Relaxed crystal structures

Mg3Fe2O7 (Cmc21), relaxed in r2SCAN+U:
{"group": "Cmc2_1", "cell": {"a": 17.212, "b": 5.037, "c": 5.397}, "sites": [["Mg", "4a", 0, 0.2392, 0], ["Mg", "8b", 0.1912, 0.2436, 0.1574], ["Fe", "8b", 0.1047, 0.248, 0.579], ["O", "4a", 0, 0.378, 0.6278], ["O", "8b", 0.0783, 0.0613, 0.2384], ["O", "8b", 0.1324, 0.4535, 0.8868], ["O", "8b", 0.2056, 0.129, 0.528]]}

MgFeSi2O6 (C2/c), relaxed in r2SCAN+U:
{"group": "C2/c", "cell": {"a": 10.073, "b": 8.881, "c": 5.358, "beta": 112.02}, "sites": [["Mg", "4e", 0, 0.2614, 0.25], ["Fe", "4e", 0, 0.9031, 0.25], ["Si", "8f", 0.2063, 0.4117, 0.6959], ["O", "8f", 0.1184, 0.2582, 0.6494], ["O", "8f", 0.121, 0.096, 0.1765], ["O", "8f", 0.1523, 0.5288, 0.8779]]}

CaFeSi2O6 (C2/c), relaxed in r2SCAN+U:
{"group": "C2/c", "cell": {"a": 9.848, "b": 9.033, "c": 5.255, "beta": 104.66}, "sites": [["Ca", "4e", 0, 0.3001, 0.25], ["Fe", "4e", 0, 0.9089, 0.25], ["Si", "8f", 0.2117, 0.4073, 0.7659], ["O", "8f", 0.1359, 0.2539, 0.6751], ["O", "8f", 0.1199, 0.0915, 0.1545], ["O", "8f", 0.1499, 0.4802, 1.0061]]}

MgFeSn2O6 (P1), relaxed in r2SCAN+U:
{"group": "P1", "cell": {"a": 5.282, "b": 5.307, "c": 5.604, "alpha": 91.1, "beta": 117.22, "gamma": 119.67}, "sites": [["Mg", "1a", 0, 0, 0], ["Fe", "1a", 0.4304, 0.7117, 0.1499], ["Sn", "1a", 0.0122, 0.502, 0.5197], ["Sn", "1a", 0.4173, 0.2048, 0.6265], ["O", "1a", 0.203, 0.794, 0.3222], ["O", "1a", 0.2095, 0.9077, 0.8096], ["O", "1a", 0.509, 0.5988, 0.818], ["O", "1a", 0.5222, 0.3908, 0.3256], ["O", "1a", 0.8978, 0.294, 0.8095], ["O", "1a", 0.9319, 0.1187, 0.3252]]}

MgFeGe2O6 (C2/c), relaxed in r2SCAN+U:
{"group": "C2/c", "cell": {"a": 9.671, "b": 9.041, "c": 5.174, "beta": 99.8}, "sites": [["Mg", "4e", 0, 0.2294, 0.25], ["Fe", "4e", 0, 0.5913, 0.25], ["Ge", "8f", 0.198, 0.0941, 0.7886], ["O", "8f", 0.1147, 0.2391, 0.6151], ["O", "8f", 0.1194, 0.405, 0.141], ["O", "8f", 0.1395, 0.0696, 0.0997]]}

LiMgFeO3 (Imm2), relaxed in r2SCAN+U:
{"group": "Imm2", "cell": {"a": 2.96, "b": 4.092, "c": 8.958}, "sites": [["Li", "2a", 0, 0, 0], ["Mg", "2a", 0, 0, 0.3328], ["Fe", "2a", 0, 0, 0.6585], ["O", "2b", 0, 0.5, 0.3142], ["O", "2b", 0, 0.5, 0.6696], ["O", "2b", 0, 0.5, 0.9995]]}

MgFeGeO4 (Pnma), relaxed in r2SCAN+U:
{"group": "Pnma", "cell": {"a": 10.477, "b": 6.125, "c": 4.922}, "sites": [["Mg", "4a", 0, 0, 0], ["Fe", "4c", 0.2228, 0.25, 0.4862], ["Ge", "4c", 0.4062, 0.25, 0.934], ["O", "4c", 0.0567, 0.25, 0.736], ["O", "4c", 0.4131, 0.25, 0.2854], ["O", "8d", 0.163, 0.5227, 0.2691]]}
